Relaxed surfaces of Ni7InAs2 (I4/mmm)

Miller indices refer to the conventional cell with roughly a = 3.8 Å, c = 18.6 Å. A slab's termination, or an adsorbate's site, needn't be the most stable one. Unless it was free, the lattice is the bulk crystal's, which may come from another functional.

A (100) slab (8 As, 4 In and 28 Ni atoms), relaxed in RPBE with the first 20 atoms held:
40
Lattice="3.8261 0 0 0 18.8193 0 0 0 20.0792" pbc="T T F"
In 1.913 0 9.083
Ni 0 1.895 9.083
Ni 0 4.705 9.083
As 1.913 6.153 9.083
Ni 0 7.514 9.083
Ni 1.913 9.41 9.083
Ni 0 11.305 9.083
As 1.913 12.666 9.083
Ni 0 14.114 9.083
Ni 0 16.924 9.083
Ni 0 0 10.996
Ni 1.913 1.895 10.996
As 0 3.256 10.996
Ni 1.913 4.705 10.996
Ni 1.913 7.514 10.996
In 0 9.41 10.996
Ni 1.913 11.305 10.996
Ni 1.913 14.114 10.996
As 0 15.563 10.996
Ni 1.913 16.924 10.996
As 0 3.138 7.046
In 0 9.41 6.998
As 0 15.681 7.046
Ni 1.913 1.829 7.21
Ni 1.913 16.99 7.21
Ni 0 0 7.296
Ni 1.913 7.67 7.363
Ni 1.913 11.149 7.363
Ni 1.913 4.393 7.474
Ni 1.913 14.427 7.474
Ni 0 5.017 12.605
Ni 0 13.802 12.605
Ni 0 1.739 12.716
Ni 0 17.08 12.716
Ni 1.913 9.41 12.783
Ni 0 7.58 12.869
Ni 0 11.239 12.869
As 1.913 6.271 13.034
As 1.913 12.548 13.034
In 1.913 0 13.081

A (100) slab (8 As, 4 In and 28 Ni atoms), relaxed in RPBE with the first 20 atoms held:
40
Lattice="3.8261 0 0 0 18.8193 0 0 0 20.0792" pbc="T T F"
In 0 9.41 5.748
As 0 3.138 5.796
As 0 15.681 5.796
Ni 0 0 6.046
Ni 1.913 1.829 5.96
Ni 1.913 16.99 5.96
Ni 1.913 7.67 6.113
Ni 1.913 11.149 6.113
Ni 1.913 4.393 6.224
Ni 1.913 14.427 6.224
In 1.913 0 7.833
Ni 0 1.895 7.833
Ni 0 4.705 7.833
As 1.913 6.153 7.833
Ni 0 7.514 7.833
Ni 1.913 9.41 7.833
Ni 0 11.305 7.833
As 1.913 12.666 7.833
Ni 0 14.114 7.833
Ni 0 16.924 7.833
Ni 1.913 4.7 9.648
Ni 1.913 14.119 9.648
Ni 0 0 9.666
Ni 1.913 1.961 9.712
Ni 1.913 7.484 9.721
In 0 9.41 9.696
Ni 1.913 11.335 9.721
Ni 1.913 16.858 9.712
As 0 3.398 9.874
As 0 15.421 9.874
Ni 0 5.958 10.636
Ni 0 12.861 10.636
Ni 0 1.688 11.395
Ni 0 17.132 11.395
Ni 1.913 9.41 11.566
In 1.913 0 11.784
As 1.913 6.699 11.965
Ni 0 8.057 12.013
Ni 0 10.762 12.013
As 1.913 12.12 11.965

A (100) slab with CO added as an adsorbate (16 As, 1 C, 8 In, 56 Ni and 1 O atoms), relaxed in RPBE with the first 40 atoms held:
82
Lattice="7.6523 0 0 0 18.8193 0 0 0 20.0792" pbc="T T F"
In 0 9.41 5.748
In 3.826 9.41 5.748
As 0 3.138 5.796
As 3.826 3.138 5.796
As 0 15.681 5.796
As 3.826 15.681 5.796
Ni 0 0 6.046
Ni 3.826 0 6.046
Ni 1.913 1.829 5.96
Ni 5.739 1.829 5.96
Ni 1.913 16.99 5.96
Ni 5.739 16.99 5.96
Ni 1.913 7.67 6.113
Ni 5.739 7.67 6.113
Ni 1.913 11.149 6.113
Ni 5.739 11.149 6.113
Ni 1.913 4.393 6.224
Ni 5.739 4.393 6.224
Ni 1.913 14.427 6.224
Ni 5.739 14.427 6.224
In 1.913 0 7.833
In 5.739 0 7.833
Ni 0 1.895 7.833
Ni 3.826 1.895 7.833
Ni 0 4.705 7.833
Ni 3.826 4.705 7.833
As 1.913 6.153 7.833
As 5.739 6.153 7.833
Ni 0 7.514 7.833
Ni 3.826 7.514 7.833
Ni 1.913 9.41 7.833
Ni 5.739 9.41 7.833
Ni 0 11.305 7.833
Ni 3.826 11.305 7.833
As 1.913 12.666 7.833
As 5.739 12.666 7.833
Ni 0 14.114 7.833
Ni 3.826 14.114 7.833
Ni 0 16.924 7.833
Ni 3.826 16.924 7.833
Ni 3.826 0 9.656
Ni 1.886 1.962 9.705
Ni 5.766 1.962 9.705
Ni 1.962 4.738 9.695
Ni 5.69 4.738 9.695
Ni 1.722 7.49 9.723
Ni 5.93 7.49 9.723
In 3.826 9.26 9.716
In 0 9.542 9.712
Ni 2.107 11.315 9.712
Ni 5.546 11.315 9.712
Ni 1.856 14.105 9.685
Ni 5.796 14.105 9.685
Ni 1.925 16.864 9.71
Ni 5.727 16.864 9.71
Ni 0 18.743 9.716
As 3.826 3.334 9.813
As 0 15.522 9.81
As 0 3.456 9.892
As 3.826 15.381 9.901
Ni 0 12.562 10.38
Ni 3.826 6.239 10.453
Ni 0 5.81 10.822
Ni 3.826 13.012 10.764
Ni 0 1.701 11.359
Ni 3.826 1.677 11.392
Ni 3.826 17.139 11.377
Ni 1.913 9.416 11.581
Ni 5.739 9.416 11.581
Ni 0 17.039 11.613
In 1.899 18.815 11.761
In 5.753 18.815 11.761
Ni 0 8.043 11.945
Ni 3.826 10.793 11.916
As 1.886 12.13 11.929
As 5.767 12.13 11.929
As 1.94 6.723 11.96
As 5.712 6.723 11.96
Ni 0 10.737 12.117
Ni 3.826 8.109 12.154
C 0 16.25 13.206
O 0 15.72 14.237

A (100) slab with CO added as an adsorbate (16 As, 1 C, 8 In, 56 Ni and 1 O atoms), relaxed in RPBE with the first 40 atoms held:
82
Lattice="7.6523 0 0 0 18.8193 0 0 0 20.0792" pbc="T T F"
In 0 9.41 5.748
In 3.826 9.41 5.748
As 0 3.138 5.796
As 3.826 3.138 5.796
As 0 15.681 5.796
As 3.826 15.681 5.796
Ni 0 0 6.046
Ni 3.826 0 6.046
Ni 1.913 1.829 5.96
Ni 5.739 1.829 5.96
Ni 1.913 16.99 5.96
Ni 5.739 16.99 5.96
Ni 1.913 7.67 6.113
Ni 5.739 7.67 6.113
Ni 1.913 11.149 6.113
Ni 5.739 11.149 6.113
Ni 1.913 4.393 6.224
Ni 5.739 4.393 6.224
Ni 1.913 14.427 6.224
Ni 5.739 14.427 6.224
In 1.913 0 7.833
In 5.739 0 7.833
Ni 0 1.895 7.833
Ni 3.826 1.895 7.833
Ni 0 4.705 7.833
Ni 3.826 4.705 7.833
As 1.913 6.153 7.833
As 5.739 6.153 7.833
Ni 0 7.514 7.833
Ni 3.826 7.514 7.833
Ni 1.913 9.41 7.833
Ni 5.739 9.41 7.833
Ni 0 11.305 7.833
Ni 3.826 11.305 7.833
As 1.913 12.666 7.833
As 5.739 12.666 7.833
Ni 0 14.114 7.833
Ni 3.826 14.114 7.833
Ni 0 16.924 7.833
Ni 3.826 16.924 7.833
Ni 1.895 4.487 9.456
Ni 1.895 14.332 9.456
Ni 3.828 0 9.681
Ni 7.648 0 9.679
Ni 1.916 1.88 9.75
Ni 5.736 1.91 9.739
Ni 5.764 4.717 9.749
Ni 1.914 7.538 9.702
In 3.843 9.41 9.684
In 7.649 9.41 9.684
Ni 1.914 11.281 9.702
Ni 5.764 14.103 9.749
Ni 1.916 16.939 9.75
Ni 5.736 16.91 9.739
Ni 5.75 7.474 9.758
Ni 5.75 11.345 9.758
As 3.849 3.336 9.852
As 7.63 3.315 9.857
As 3.849 15.483 9.852
As 7.63 15.504 9.857
Ni 3.687 5.876 10.378
Ni 3.687 12.943 10.378
Ni 0.159 5.925 10.533
Ni 0.159 12.895 10.533
Ni 0 1.656 11.44
Ni 3.826 1.673 11.432
Ni 3.826 17.147 11.432
Ni 0 17.163 11.44
Ni 1.976 9.41 11.598
Ni 5.721 9.41 11.604
As 5.755 6.245 11.787
Ni 3.973 7.833 11.797
Ni 3.973 10.987 11.797
As 5.755 12.574 11.787
In 1.92 0 11.868
In 5.732 0 11.852
Ni 7.559 7.993 11.942
Ni 7.559 10.827 11.942
As 1.925 6.803 11.976
As 1.925 12.016 11.976
C 6.861 9.41 13.159
O 6.764 9.41 14.348

A (100) slab with CO added as an adsorbate (16 As, 1 C, 8 In, 56 Ni and 1 O atoms), relaxed in RPBE with the first 40 atoms held:
82
Lattice="7.6523 0 0 0 18.8193 0 0 0 20.0792" pbc="T T F"
In 0 9.41 5.748
In 3.826 9.41 5.748
As 0 3.138 5.796
As 3.826 3.138 5.796
As 0 15.681 5.796
As 3.826 15.681 5.796
Ni 0 0 6.046
Ni 3.826 0 6.046
Ni 1.913 1.829 5.96
Ni 5.739 1.829 5.96
Ni 1.913 16.99 5.96
Ni 5.739 16.99 5.96
Ni 1.913 7.67 6.113
Ni 5.739 7.67 6.113
Ni 1.913 11.149 6.113
Ni 5.739 11.149 6.113
Ni 1.913 4.393 6.224
Ni 5.739 4.393 6.224
Ni 1.913 14.427 6.224
Ni 5.739 14.427 6.224
In 1.913 0 7.833
In 5.739 0 7.833
Ni 0 1.895 7.833
Ni 3.826 1.895 7.833
Ni 0 4.705 7.833
Ni 3.826 4.705 7.833
As 1.913 6.153 7.833
As 5.739 6.153 7.833
Ni 0 7.514 7.833
Ni 3.826 7.514 7.833
Ni 1.913 9.41 7.833
Ni 5.739 9.41 7.833
Ni 0 11.305 7.833
Ni 3.826 11.305 7.833
As 1.913 12.666 7.833
As 5.739 12.666 7.833
Ni 0 14.114 7.833
Ni 3.826 14.114 7.833
Ni 0 16.924 7.833
Ni 3.826 16.924 7.833
Ni 1.915 4.508 9.477
Ni 5.724 14.293 9.505
Ni 3.827 0.001 9.678
Ni 7.651 0.002 9.682
Ni 1.909 1.888 9.744
Ni 5.735 1.916 9.736
Ni 1.948 7.521 9.665
In 3.842 9.427 9.701
In 7.631 9.379 9.706
Ni 5.774 11.299 9.689
Ni 1.953 14.123 9.736
Ni 1.909 16.914 9.739
Ni 5.749 16.931 9.744
As 7.625 3.336 9.841
Ni 5.716 4.719 9.752
Ni 5.701 7.474 9.774
Ni 1.913 11.312 9.766
As 0.023 15.484 9.839
As 3.817 15.522 9.835
As 3.837 3.324 9.856
Ni 0.125 5.938 10.39
Ni 7.566 12.92 10.353
Ni 3.955 12.835 10.452
Ni 3.654 5.897 10.58
Ni 0.003 1.681 11.428
Ni 3.821 1.659 11.434
Ni 7.65 17.14 11.429
Ni 3.83 17.163 11.439
Ni 1.863 9.208 11.569
Ni 5.729 9.686 11.74
As 5.72 6.18 11.797
Ni 0.207 10.954 11.802
As 1.925 12.612 11.794
In 5.748 0.008 11.851
Ni 7.365 7.894 11.87
Ni 4.037 7.976 11.938
Ni 3.585 10.845 11.942
As 5.775 12.136 11.921
In 1.903 18.815 11.854
As 1.856 6.846 11.958
C 4.436 9.432 13.16
O 4.449 9.514 14.351

A (100) slab (16 As, 8 In and 56 Ni atoms), relaxed in RPBE with the first 40 atoms held:
80
Lattice="7.6523 0 0 0 18.8193 0 0 0 20.0792" pbc="T T F"
In 0 9.41 5.748
In 3.826 9.41 5.748
As 0 3.138 5.796
As 3.826 3.138 5.796
As 0 15.681 5.796
As 3.826 15.681 5.796
Ni 0 0 6.046
Ni 3.826 0 6.046
Ni 1.913 1.829 5.96
Ni 5.739 1.829 5.96
Ni 1.913 16.99 5.96
Ni 5.739 16.99 5.96
Ni 1.913 7.67 6.113
Ni 5.739 7.67 6.113
Ni 1.913 11.149 6.113
Ni 5.739 11.149 6.113
Ni 1.913 4.393 6.224
Ni 5.739 4.393 6.224
Ni 1.913 14.427 6.224
Ni 5.739 14.427 6.224
In 1.913 0 7.833
In 5.739 0 7.833
Ni 0 1.895 7.833
Ni 3.826 1.895 7.833
Ni 0 4.705 7.833
Ni 3.826 4.705 7.833
As 1.913 6.153 7.833
As 5.739 6.153 7.833
Ni 0 7.514 7.833
Ni 3.826 7.514 7.833
Ni 1.913 9.41 7.833
Ni 5.739 9.41 7.833
Ni 0 11.305 7.833
Ni 3.826 11.305 7.833
As 1.913 12.666 7.833
As 5.739 12.666 7.833
Ni 0 14.114 7.833
Ni 3.826 14.114 7.833
Ni 0 16.924 7.833
Ni 3.826 16.924 7.833
Ni 1.914 4.477 9.454
Ni 5.742 14.346 9.452
Ni 0 0.001 9.684
Ni 3.826 0.001 9.685
Ni 5.741 1.902 9.745
Ni 5.738 4.71 9.749
Ni 1.906 7.534 9.664
In 0 9.411 9.701
In 3.825 9.402 9.701
Ni 5.73 11.276 9.658
Ni 1.915 16.919 9.745
Ni 1.912 1.876 9.753
As 3.849 3.317 9.843
As 7.63 3.32 9.847
Ni 5.742 7.492 9.764
Ni 1.919 11.322 9.761
Ni 1.911 14.111 9.752
As 0.024 15.507 9.84
As 3.804 15.501 9.845
Ni 5.738 16.946 9.753
Ni 0.148 5.911 10.425
Ni 3.678 5.923 10.415
Ni 3.976 12.904 10.411
Ni 7.507 12.885 10.385
Ni 0.005 1.668 11.44
Ni 3.822 1.669 11.44
Ni 3.831 17.152 11.44
Ni 7.648 17.153 11.44
Ni 1.913 9.222 11.599
Ni 5.74 9.602 11.598
As 5.737 6.209 11.792
As 1.914 12.61 11.785
In 5.739 0.009 11.867
Ni 4.051 7.905 11.859
Ni 7.427 7.902 11.856
Ni 0.225 10.921 11.853
Ni 3.603 10.916 11.85
As 5.739 11.976 11.947
In 1.914 18.812 11.866
As 1.914 6.848 11.958
